Relaxed structures from a DFT study of the etch step (*Si)(*SiH)2Si(OH) + H2O(g) + NH3(g) → (*Si)(*SiH)Si(OH)2 + *SiH2 + NH3(g) (H2O breaking the Si-Si chain bond, with NH3 as the proton's relay) on Si(110), with one H on each top Si atom

They can include metastable forms, forms that only their symmetry keeps from distorting, and reference structures, such as a clean host or a free molecule. Many lattices were held, and may come from another functional. Learned potentials proposed many of the starting structures, and made any amorphous part.

A slab (29 H, 1 N, 2 O and 60 Si atoms), relaxed in r2SCAN+rVV10 with the first 24 atoms held:
92
Lattice="11.531 0 0 0 10.8715 0 0 0 27.5" pbc="T T F"
H 0 0.874 6
H 3.844 0.874 6
H 7.687 0.874 6
H 1.922 3.203 6
H 5.766 3.203 6
H 9.609 3.203 6
H 0 6.309 6
H 3.844 6.309 6
H 7.687 6.309 6
H 1.922 8.639 6
H 5.766 8.639 6
H 9.609 8.639 6
Si 0 0 7.214
Si 3.844 0 7.214
Si 7.687 0 7.214
Si 1.922 4.077 7.214
Si 5.766 4.077 7.214
Si 9.609 4.077 7.214
Si 0 5.436 7.214
Si 3.844 5.436 7.214
Si 7.687 5.436 7.214
Si 1.922 9.513 7.214
Si 5.766 9.513 7.214
Si 9.609 9.513 7.214
Si 0 1.361 9.125
Si 3.845 1.359 9.127
Si 7.686 1.36 9.126
Si 1.923 2.717 9.127
Si 5.766 2.718 9.124
Si 9.608 2.717 9.124
Si 0.001 6.795 9.125
Si 3.844 6.797 9.124
Si 7.688 6.798 9.125
Si 1.921 8.153 9.125
Si 5.765 8.154 9.126
Si 9.611 8.153 9.125
Si 0.001 0.001 11.042
Si 3.843 0 11.045
Si 7.689 -0.001 11.044
Si 1.924 4.078 11.044
Si 5.766 4.081 11.039
Si 9.608 4.079 11.038
Si 0.001 5.433 11.041
Si 3.844 5.438 11.04
Si 7.686 5.438 11.042
Si 1.922 9.515 11.039
Si 5.766 9.516 11.043
Si 9.61 9.513 11.04
Si 0.002 1.363 12.958
Si 3.844 1.358 12.965
Si 7.685 1.361 12.961
Si 1.925 2.72 12.963
Si 5.764 2.719 12.953
Si 9.609 2.715 12.951
Si 0.002 6.796 12.955
Si 3.846 6.8 12.955
Si 7.685 6.796 12.962
Si 9.61 8.149 12.954
Si 1.922 8.154 12.953
Si 5.767 8.16 12.964
Si 9.611 4.094 14.848
Si 5.757 4.047 14.885
Si 1.928 4.091 14.87
Si 0.005 5.429 14.863
Si 3.853 5.428 14.858
Si 7.673 5.416 14.865
Si 1.923 9.52 14.861
Si 5.763 9.529 14.873
Si 9.611 9.517 14.859
Si 0 10.86 14.861
Si 3.838 10.867 14.879
Si 7.692 10.861 14.868
H 7.718 0.85 16.09
H 3.816 0.856 16.096
H 11.527 0.856 16.08
H 1.922 3.223 16.088
H 9.636 3.207 16.055
H 3.847 6.303 16.074
H 7.695 6.286 16.086
H 11.524 6.296 16.082
H 1.911 8.649 16.077
H 9.615 8.649 16.078
H 5.769 8.653 16.086
O 5.737 3.02 16.172
H 5.573 3.47 17.044
H 7.91 2.568 17.739
H 8.909 3.71 18.323
H 5.612 5.24 18.435
O 5.602 4.281 18.516
N 8.091 3.154 18.551
H 6.546 4.004 18.678
H 8.352 2.538 19.313

A slab (29 H, 1 N, 2 O and 60 Si atoms), relaxed in r2SCAN+rVV10 with the first 24 atoms held:
92
Lattice="11.531 0 0 0 10.8715 0 0 0 27.5" pbc="T T F"
H 0 0.874 6
H 3.844 0.874 6
H 7.687 0.874 6
H 1.922 3.203 6
H 5.766 3.203 6
H 9.609 3.203 6
H 0 6.309 6
H 3.844 6.309 6
H 7.687 6.309 6
H 1.922 8.639 6
H 5.766 8.639 6
H 9.609 8.639 6
Si 0 0 7.214
Si 3.844 0 7.214
Si 7.687 0 7.214
Si 1.922 4.077 7.214
Si 5.766 4.077 7.214
Si 9.609 4.077 7.214
Si 0 5.436 7.214
Si 3.844 5.436 7.214
Si 7.687 5.436 7.214
Si 1.922 9.513 7.214
Si 5.766 9.513 7.214
Si 9.609 9.513 7.214
Si 0.009 1.371 9.117
Si 3.847 1.361 9.126
Si 7.687 1.363 9.124
Si 1.93 2.723 9.124
Si 5.769 2.722 9.135
Si 9.609 2.715 9.129
Si 3.845 6.799 9.127
Si 7.684 6.786 9.142
Si 11.523 6.788 9.12
Si 1.911 8.143 9.115
Si 5.769 8.153 9.122
Si 9.607 8.154 9.128
Si 0.013 0.036 11.043
Si 7.694 0.017 11.047
Si 1.93 4.078 11.043
Si 3.849 5.433 11.04
Si 11.523 5.419 11.028
Si 1.91 9.5 11.024
Si 5.775 9.523 11.028
Si 9.628 9.555 11.017
Si 3.826 10.84 11.02
Si 5.753 4.064 11.074
Si 9.603 4.065 11.053
Si 7.688 5.419 11.069
Si 7.735 6.841 12.94
Si 11.525 6.799 12.916
Si 1.931 8.102 12.911
Si 5.795 8.146 12.923
Si 9.645 8.213 12.926
Si 3.788 1.284 12.951
Si 7.665 1.363 12.979
Si 11.522 1.425 12.954
Si 5.694 2.637 12.953
Si 1.934 2.74 12.974
Si 9.567 2.759 13.011
Si 3.888 6.776 12.963
Si 0.041 0.037 14.826
Si 0.048 5.454 14.82
Si 1.869 9.438 14.812
Si 5.797 9.466 14.845
Si 9.654 9.589 14.843
Si 3.815 10.705 14.821
Si 1.962 4.141 14.863
Si 9.63 4.164 14.911
Si 3.93 5.441 14.9
Si 7.687 10.854 14.873
Si 5.407 3.599 15.074
Si 8.124 5.949 15.071
O 6.919 3.468 15.676
H 8.933 7.011 15.727
H 6.886 5.927 15.892
H 0.059 6.344 16.025
H 1.825 8.586 16.039
H 3.722 0.522 16.143
H 7.662 0.819 16.111
H 0.098 0.864 16.07
H 1.835 3.298 16.085
H 3.906 6.321 16.11
H 5.798 8.582 16.053
H 9.747 8.804 16.105
O 4.433 2.822 16.161
H 9.683 3.33 16.15
H 4.629 1.898 16.36
H 7.046 3.679 16.651
N 7.29 4.136 18.285
H 8.225 4.509 18.415
H 6.635 4.873 18.523
H 7.165 3.387 18.956

A slab (29 H, 1 N, 2 O and 60 Si atoms), relaxed in r2SCAN+rVV10 with the first 24 atoms held:
92
Lattice="11.531 0 0 0 10.8715 0 0 0 27.5" pbc="T T F"
H 0 0.874 6
H 3.844 0.874 6
H 7.687 0.874 6
H 1.922 3.203 6
H 5.766 3.203 6
H 9.609 3.203 6
H 0 6.309 6
H 3.844 6.309 6
H 7.687 6.309 6
H 1.922 8.639 6
H 5.766 8.639 6
H 9.609 8.639 6
Si 0 0 7.214
Si 3.844 0 7.214
Si 7.687 0 7.214
Si 1.922 4.077 7.214
Si 5.766 4.077 7.214
Si 9.609 4.077 7.214
Si 0 5.436 7.214
Si 3.844 5.436 7.214
Si 7.687 5.436 7.214
Si 1.922 9.513 7.214
Si 5.766 9.513 7.214
Si 9.609 9.513 7.214
Si 0 1.36 9.126
Si 3.845 1.359 9.127
Si 7.686 1.36 9.124
Si 1.924 2.717 9.124
Si 5.766 2.718 9.127
Si 9.609 2.717 9.126
Si 0.001 6.796 9.124
Si 3.844 6.796 9.127
Si 7.686 6.796 9.125
Si 1.923 8.153 9.126
Si 5.765 8.154 9.127
Si 9.609 8.152 9.124
Si 3.845 0.001 11.046
Si 7.686 0 11.04
Si 1.925 4.079 11.039
Si 5.766 4.079 11.046
Si 9.608 4.079 11.041
Si 0.001 5.433 11.037
Si 3.847 5.438 11.046
Si 7.685 5.437 11.042
Si 1.924 9.513 11.043
Si 5.765 9.512 11.048
Si 9.608 9.513 11.039
Si 0 10.869 11.042
Si 7.684 1.367 12.95
Si 9.609 8.144 12.949
Si 3.849 1.363 12.963
Si 11.53 1.361 12.958
Si 1.923 2.715 12.951
Si 5.765 2.731 12.975
Si 9.609 2.72 12.958
Si 0 6.794 12.951
Si 3.85 6.793 12.968
Si 7.682 6.791 12.963
Si 1.924 8.147 12.957
Si 5.767 8.161 12.975
Si 1.912 4.094 14.848
Si 7.705 10.863 14.849
Si 5.765 4.054 14.927
Si 9.602 4.087 14.867
Si 3.848 5.42 14.878
Si 7.676 5.424 14.874
Si 11.521 5.429 14.857
Si 1.925 9.515 14.862
Si 5.768 9.54 14.885
Si 9.615 9.511 14.852
Si 0.003 10.855 14.859
Si 3.836 10.87 14.875
H 11.526 0.848 16.08
H 3.802 0.864 16.09
H 7.77 0.871 16.055
H 1.869 3.206 16.052
H 9.617 3.214 16.081
H -0.001 6.3 16.073
H 3.815 6.296 16.091
H 7.71 6.311 16.079
H 1.918 8.646 16.079
H 9.609 8.647 16.073
H 5.778 8.671 16.102
O 5.775 3.08 16.252
H 5.03 3.192 16.944
H 6.205 1.526 17.402
H 3.019 2.837 17.863
H 6.605 0.251 18.159
O 5.99 0.988 18.183
N 3.958 3.067 18.17
H 4.346 2.251 18.639
H 3.888 3.822 18.843

A slab (29 H, 1 N, 2 O and 60 Si atoms), relaxed in r2SCAN+rVV10 with the first 24 atoms held:
92
Lattice="11.531 0 0 0 10.8715 0 0 0 27.5" pbc="T T F"
H 0 0.874 6
H 3.844 0.874 6
H 7.687 0.874 6
H 1.922 3.203 6
H 5.766 3.203 6
H 9.609 3.203 6
H 0 6.309 6
H 3.844 6.309 6
H 7.687 6.309 6
H 1.922 8.639 6
H 5.766 8.639 6
H 9.609 8.639 6
Si 0 0 7.214
Si 3.844 0 7.214
Si 7.687 0 7.214
Si 1.922 4.077 7.214
Si 5.766 4.077 7.214
Si 9.609 4.077 7.214
Si 0 5.436 7.214
Si 3.844 5.436 7.214
Si 7.687 5.436 7.214
Si 1.922 9.513 7.214
Si 5.766 9.513 7.214
Si 9.609 9.513 7.214
Si 0 1.36 9.125
Si 3.844 1.359 9.127
Si 7.686 1.359 9.127
Si 1.923 2.717 9.127
Si 5.764 2.718 9.126
Si 9.609 2.715 9.123
Si 0.001 6.796 9.125
Si 3.844 6.796 9.125
Si 7.687 6.797 9.123
Si 1.922 8.154 9.126
Si 5.765 8.155 9.126
Si 9.609 8.153 9.126
Si 0.001 -0.001 11.043
Si 3.845 0.002 11.048
Si 7.686 0.001 11.047
Si 1.924 4.076 11.045
Si 5.763 4.078 11.044
Si 9.608 4.079 11.036
Si 0.001 5.433 11.04
Si 3.844 5.437 11.042
Si 7.684 5.433 11.035
Si 1.924 9.515 11.042
Si 5.765 9.514 11.045
Si 9.608 9.514 11.042
Si 9.609 2.714 12.948
Si 0.002 1.361 12.96
Si 3.851 1.361 12.968
Si 7.68 1.365 12.964
Si 1.926 2.717 12.964
Si 5.764 2.733 12.973
Si 0.002 6.799 12.952
Si 3.846 6.794 12.96
Si 7.682 6.789 12.952
Si 9.606 8.145 12.952
Si 1.925 8.153 12.956
Si 5.765 8.155 12.965
Si 9.613 4.087 14.848
Si 1.934 4.087 14.871
Si 5.762 4.056 14.924
Si 0.009 5.42 14.851
Si 3.856 5.431 14.873
Si 7.679 5.417 14.859
Si 1.925 9.519 14.864
Si 5.763 9.525 14.874
Si 9.608 9.514 14.855
Si -0.001 10.856 14.863
Si 3.841 10.868 14.881
Si 7.69 10.861 14.869
H 7.702 6.324 16.05
H 7.717 0.847 16.093
H 11.516 0.849 16.083
H 3.829 0.86 16.097
H 1.915 3.22 16.087
H 9.648 3.204 16.055
H 3.826 6.312 16.082
H 11.527 6.291 16.073
H 1.913 8.645 16.078
H 5.771 8.65 16.087
H 9.613 8.644 16.074
O 5.722 3.065 16.228
H 6.404 3.185 16.941
H 9.916 5.622 17.655
H 8.181 2.527 17.903
O 7.589 3.26 18.099
H 8.18 4.059 18.171
H 8.593 6.336 18.27
N 9.191 5.52 18.36
H 9.647 5.584 19.264

A slab (29 H, 1 N, 2 O and 60 Si atoms), relaxed in r2SCAN+rVV10 with the first 24 atoms held:
92
Lattice="11.531 0 0 0 10.8715 0 0 0 27.5" pbc="T T F"
H 0 0.874 6
H 3.844 0.874 6
H 7.687 0.874 6
H 1.922 3.203 6
H 5.766 3.203 6
H 9.609 3.203 6
H 0 6.309 6
H 3.844 6.309 6
H 7.687 6.309 6
H 1.922 8.639 6
H 5.766 8.639 6
H 9.609 8.639 6
Si 0 0 7.214
Si 3.844 0 7.214
Si 7.687 0 7.214
Si 1.922 4.077 7.214
Si 5.766 4.077 7.214
Si 9.609 4.077 7.214
Si 0 5.436 7.214
Si 3.844 5.436 7.214
Si 7.687 5.436 7.214
Si 1.922 9.513 7.214
Si 5.766 9.513 7.214
Si 9.609 9.513 7.214
Si 0.001 1.358 9.126
Si 3.844 1.359 9.128
Si 7.687 1.359 9.125
Si 1.922 2.717 9.126
Si 5.765 2.716 9.123
Si 9.61 2.716 9.125
Si 0 6.796 9.126
Si 3.843 6.797 9.124
Si 7.687 6.798 9.124
Si 1.922 8.155 9.127
Si 5.765 8.154 9.125
Si 9.609 8.155 9.127
Si 3.846 0.002 11.049
Si 7.684 0 11.043
Si 1.921 4.077 11.042
Si 5.766 4.084 11.034
Si 9.608 4.077 11.039
Si -0.001 5.435 11.043
Si 3.843 5.435 11.037
Si 7.688 5.438 11.039
Si 1.925 9.511 11.047
Si 5.764 9.511 11.045
Si 9.608 9.515 11.044
Si 0.002 10.869 11.042
Si -0.001 1.358 12.958
Si 3.85 1.364 12.968
Si 7.677 1.372 12.954
Si 1.922 2.713 12.957
Si 5.761 2.745 12.965
Si 9.609 2.716 12.955
Si -0.001 6.794 12.962
Si 3.851 6.781 12.961
Si 7.687 6.793 12.957
Si 1.927 8.143 12.961
Si 5.765 8.15 12.964
Si 9.608 8.154 12.961
Si 7.676 10.852 14.847
Si 1.923 4.082 14.86
Si 5.77 4.097 14.903
Si 9.606 4.085 14.859
Si 0.001 5.42 14.867
Si 3.838 5.433 14.89
Si 7.695 5.443 14.879
Si 1.922 9.513 14.867
Si 5.757 9.506 14.882
Si 9.609 9.525 14.87
Si 0.004 10.861 14.865
Si 3.841 10.857 14.872
H 3.829 0.849 16.092
H 0.01 0.861 16.081
H 7.678 0.858 16.07
H 1.907 3.204 16.073
H 9.611 3.204 16.069
H -0.001 6.288 16.085
H 3.777 6.341 16.069
H 7.742 6.327 16.079
H 1.917 8.648 16.086
H 5.77 8.633 16.093
H 9.598 8.661 16.089
H 6.362 2.366 16.244
O 5.727 3.094 16.241
H 4.417 3.551 17.83
O 5.558 6.486 17.913
H 2.968 4.241 18.147
H 4.975 5.736 18.179
N 3.936 4.202 18.449
H 6.307 6.44 18.512
H 3.936 3.796 19.378

A slab (29 H, 1 N, 2 O and 60 Si atoms), relaxed in r2SCAN+rVV10 with the first 24 atoms held:
92
Lattice="11.531 0 0 0 10.8715 0 0 0 27.5" pbc="T T F"
H 0 0.874 6
H 3.844 0.874 6
H 7.687 0.874 6
H 1.922 3.203 6
H 5.766 3.203 6
H 9.609 3.203 6
H 0 6.309 6
H 3.844 6.309 6
H 7.687 6.309 6
H 1.922 8.639 6
H 5.766 8.639 6
H 9.609 8.639 6
Si 0 0 7.214
Si 3.844 0 7.214
Si 7.687 0 7.214
Si 1.922 4.077 7.214
Si 5.766 4.077 7.214
Si 9.609 4.077 7.214
Si 0 5.436 7.214
Si 3.844 5.436 7.214
Si 7.687 5.436 7.214
Si 1.922 9.513 7.214
Si 5.766 9.513 7.214
Si 9.609 9.513 7.214
Si 0 1.359 9.126
Si 3.844 1.36 9.125
Si 7.688 1.359 9.127
Si 1.921 2.717 9.126
Si 5.766 2.716 9.123
Si 9.61 2.717 9.127
Si 0 6.795 9.127
Si 3.843 6.797 9.125
Si 7.689 6.797 9.123
Si 1.922 8.154 9.127
Si 5.766 8.154 9.125
Si 9.61 8.154 9.126
Si -0.001 -0.001 11.044
Si 3.846 0 11.042
Si 7.687 0.001 11.046
Si 1.923 4.078 11.042
Si 5.764 4.083 11.034
Si 9.61 4.077 11.043
Si 0.001 5.436 11.044
Si 3.843 5.438 11.041
Si 7.688 5.435 11.037
Si 1.922 9.514 11.044
Si 5.767 9.513 11.043
Si 9.608 9.511 11.046
Si 0.002 1.361 12.96
Si 3.851 1.371 12.953
Si 7.684 1.363 12.964
Si 1.923 2.721 12.961
Si 5.77 2.737 12.959
Si 9.609 2.716 12.96
Si 0.003 6.793 12.964
Si 3.846 6.791 12.961
Si 7.681 6.785 12.957
Si 9.607 8.143 12.96
Si 1.926 8.153 12.961
Si 5.766 8.151 12.96
Si 3.853 10.855 14.848
Si 1.929 4.092 14.867
Si 5.763 4.091 14.89
Si 9.607 4.086 14.866
Si 0.001 5.422 14.871
Si 3.844 5.445 14.886
Si 7.688 5.434 14.881
Si 1.923 9.521 14.871
Si 5.773 9.511 14.873
Si 9.611 9.514 14.864
Si 0.001 10.859 14.864
Si 7.692 10.859 14.868
H 7.701 0.85 16.087
H 0 0.855 16.082
H 3.854 0.862 16.069
H 1.924 3.212 16.077
H 9.612 3.214 16.083
H 3.827 6.319 16.094
H 7.714 6.332 16.072
H 11.527 6.291 16.088
H 5.756 8.636 16.083
H 9.612 8.647 16.083
H 1.934 8.656 16.088
O 5.831 3.111 16.245
H 5.185 2.394 16.283
H 6.941 3.809 17.89
O 5.815 6.786 18.09
H 8.39 4.455 18.291
H 6.414 6.023 18.266
H 6.333 7.558 18.331
N 7.401 4.466 18.519
H 7.311 4.099 19.459

A slab (26 H, 2 O and 60 Si atoms), relaxed in r2SCAN+rVV10 with the first 24 atoms held:
88
Lattice="11.531 0 0 0 10.8715 0 0 0 27.5" pbc="T T F"
H 0 0.874 6
H 3.844 0.874 6
H 7.687 0.874 6
H 1.922 3.203 6
H 5.766 3.203 6
H 9.609 3.203 6
H 0 6.309 6
H 3.844 6.309 6
H 7.687 6.309 6
H 1.922 8.639 6
H 5.766 8.639 6
H 9.609 8.639 6
Si 0 0 7.214
Si 3.844 0 7.214
Si 7.687 0 7.214
Si 1.922 4.077 7.214
Si 5.766 4.077 7.214
Si 9.609 4.077 7.214
Si 0 5.436 7.214
Si 3.844 5.436 7.214
Si 7.687 5.436 7.214
Si 1.922 9.513 7.214
Si 5.766 9.513 7.214
Si 9.609 9.513 7.214
Si 0.016 1.376 9.111
Si 3.851 1.364 9.131
Si 7.678 1.365 9.125
Si 1.934 2.723 9.119
Si 9.607 2.708 9.119
Si 3.846 6.785 9.136
Si 7.677 6.789 9.122
Si 11.525 6.791 9.12
Si 1.92 8.142 9.117
Si 5.761 8.154 9.124
Si 9.603 8.153 9.122
Si 5.768 2.734 9.163
Si 0.023 0.029 11.024
Si 7.673 0.021 11.048
Si 1.925 4.065 11.045
Si 9.598 4.06 11.034
Si 7.687 5.429 11.039
Si 11.521 5.407 11.017
Si 1.921 9.501 11.026
Si 5.755 9.526 11.032
Si 9.627 9.582 10.987
Si 3.827 10.868 11.044
Si 5.761 4.054 11.141
Si 3.851 5.416 11.056
Si 7.787 6.925 12.838
Si 11.525 6.796 12.895
Si 1.937 8.09 12.907
Si 5.792 8.152 12.929
Si 9.682 8.249 12.882
Si 3.803 1.296 13.004
Si 7.653 1.354 12.995
Si 11.512 1.361 12.965
Si 1.907 2.709 12.97
Si 9.579 2.713 12.965
Si 3.888 6.761 12.974
Si 5.705 2.676 13.099
H 6.512 4.982 14.337
Si 7.806 5.624 14.737
Si 1.855 4.15 14.827
Si 9.579 4.121 14.843
Si 11.477 5.474 14.82
Si 1.864 9.403 14.818
Si 3.813 5.444 14.931
Si 5.767 9.468 14.862
Si 9.613 9.519 14.852
Si 3.782 10.707 14.867
Si 0.01 10.839 14.856
Si 7.674 10.831 14.883
Si 5.357 3.68 15.26
H 11.493 6.347 16.032
H 7.593 6.41 15.979
H 1.82 8.532 16.032
H 9.631 8.587 16.021
H 0.073 0.821 16.081
H 7.676 0.819 16.106
H 1.791 3.281 16.054
H 9.563 3.315 16.096
H 3.719 6.345 16.121
H 5.786 8.57 16.056
H 3.679 0.521 16.178
H 3.55 2.603 16.161
O 6.705 3.746 16.24
O 4.506 2.665 16.263
H 6.568 3.231 17.043

A slab (26 H, 2 O and 60 Si atoms), relaxed in r2SCAN+rVV10 with the first 24 atoms held:
88
Lattice="11.531 0 0 0 10.8715 0 0 0 27.5" pbc="T T F"
H 0 0.874 6
H 3.844 0.874 6
H 7.687 0.874 6
H 1.922 3.203 6
H 5.766 3.203 6
H 9.609 3.203 6
H 0 6.309 6
H 3.844 6.309 6
H 7.687 6.309 6
H 1.922 8.639 6
H 5.766 8.639 6
H 9.609 8.639 6
Si 0 0 7.214
Si 3.844 0 7.214
Si 7.687 0 7.214
Si 1.922 4.077 7.214
Si 5.766 4.077 7.214
Si 9.609 4.077 7.214
Si 0 5.436 7.214
Si 3.844 5.436 7.214
Si 7.687 5.436 7.214
Si 1.922 9.513 7.214
Si 5.766 9.513 7.214
Si 9.609 9.513 7.214
Si 0.017 1.373 9.113
Si 3.847 1.361 9.135
Si 7.677 1.366 9.121
Si 1.933 2.724 9.126
Si 9.609 2.703 9.114
Si -0.001 6.792 9.12
Si 3.845 6.786 9.136
Si 7.679 6.792 9.122
Si 1.922 8.148 9.122
Si 5.759 8.154 9.122
Si 9.608 8.153 9.122
Si 5.764 2.729 9.155
Si 0.022 0.033 11.032
Si 7.672 0.017 11.04
Si 9.605 4.056 11.027
Si 7.691 5.411 11.025
Si 11.526 5.407 11.016
Si 1.925 9.508 11.034
Si 5.75 9.528 11.027
Si 9.625 9.582 10.987
Si 3.829 0.012 11.065
Si 1.928 4.059 11.062
Si 5.759 4.055 11.121
Si 3.847 5.415 11.055
Si 7.762 6.894 12.825
Si 11.51 6.806 12.884
Si 1.931 8.09 12.909
Si 5.784 8.132 12.905
Si 9.661 8.242 12.878
Si 3.818 1.319 13.034
Si 7.662 1.344 12.986
Si 11.528 1.383 12.965
Si 1.917 2.735 13.014
Si 9.576 2.714 12.959
Si 3.878 6.748 12.98
Si 5.741 2.696 13.08
Si 9.565 4.148 14.818
Si 11.473 5.498 14.809
Si 1.872 9.409 14.818
Si 5.799 9.428 14.837
Si 9.641 9.531 14.842
Si 0.028 10.859 14.845
Si 1.834 4.155 14.897
Si 7.934 5.83 14.861
Si 3.823 10.671 14.86
Si 7.689 10.819 14.873
Si 3.808 5.446 14.951
H 6.529 5.472 15.203
Si 5.276 3.609 15.258
H 8.346 6.783 15.926
O 4.105 2.695 15.977
H 11.427 6.379 16.015
H 1.822 8.543 16.035
H 5.821 8.53 16.032
H 9.69 8.642 16.037
H 0.076 0.829 16.079
H 7.666 0.797 16.1
H 1.644 3.344 16.128
H 9.51 3.339 16.079
H 3.787 6.37 16.125
H 3.764 0.368 16.235
H 7.375 3.581 16.174
O 6.46 3.364 16.38
H 4.422 1.968 16.524

A slab (26 H, 2 O and 60 Si atoms), relaxed in r2SCAN+rVV10 with the first 24 atoms held:
88
Lattice="11.531 0 0 0 10.8715 0 0 0 27.5" pbc="T T F"
H 0 0.874 6
H 3.844 0.874 6
H 7.687 0.874 6
H 1.922 3.203 6
H 5.766 3.203 6
H 9.609 3.203 6
H 0 6.309 6
H 3.844 6.309 6
H 7.687 6.309 6
H 1.922 8.639 6
H 5.766 8.639 6
H 9.609 8.639 6
Si 0 0 7.214
Si 3.844 0 7.214
Si 7.687 0 7.214
Si 1.922 4.077 7.214
Si 5.766 4.077 7.214
Si 9.609 4.077 7.214
Si 0 5.436 7.214
Si 3.844 5.436 7.214
Si 7.687 5.436 7.214
Si 1.922 9.513 7.214
Si 5.766 9.513 7.214
Si 9.609 9.513 7.214
Si 0.01 1.371 9.116
Si 3.847 1.361 9.127
Si 7.686 1.364 9.123
Si 1.93 2.723 9.123
Si 5.768 2.723 9.138
Si 9.609 2.713 9.126
Si 3.845 6.796 9.128
Si 7.683 6.786 9.139
Si 11.524 6.788 9.119
Si 1.913 8.144 9.116
Si 5.768 8.152 9.121
Si 9.607 8.153 9.126
Si 0.013 0.036 11.041
Si 7.691 0.018 11.045
Si 1.93 4.074 11.044
Si 9.604 4.062 11.048
Si 3.848 5.43 11.042
Si 11.524 5.416 11.023
Si 1.912 9.503 11.025
Si 5.772 9.523 11.026
Si 9.627 9.559 11.011
Si 3.828 10.847 11.026
Si 5.754 4.063 11.081
Si 7.69 5.417 11.062
Si 7.738 6.845 12.924
Si 11.52 6.801 12.905
Si 1.93 8.101 12.909
Si 5.795 8.142 12.916
Si 9.645 8.217 12.916
Si 3.794 1.287 12.967
Si 7.67 1.356 12.983
Si 11.522 1.418 12.956
Si 5.706 2.642 12.972
Si 1.931 2.738 12.978
Si 9.569 2.755 13.005
Si 3.886 6.775 12.963
Si 0.041 0.03 14.829
Si 0.026 5.464 14.812
Si 1.867 9.43 14.815
Si 5.804 9.451 14.844
Si 9.657 9.577 14.842
Si 3.821 10.687 14.826
Si 1.934 4.145 14.862
Si 9.618 4.161 14.9
Si 3.9 5.451 14.908
Si 7.691 10.842 14.875
Si 8.104 5.943 15.048
Si 5.353 3.597 15.095
H 8.891 6.995 15.742
O 6.854 3.433 15.774
H 6.845 5.888 15.833
H 0.036 6.356 16.013
H 1.822 8.574 16.038
H 5.809 8.562 16.045
H 7.666 0.805 16.112
H 0.091 0.859 16.071
O 4.355 2.807 16.14
H 1.794 3.31 16.086
H 9.664 3.326 16.136
H 3.877 6.332 16.114
H 9.748 8.779 16.096
H 3.739 0.483 16.161
H 4.524 1.877 16.34
H 6.92 3.625 16.717
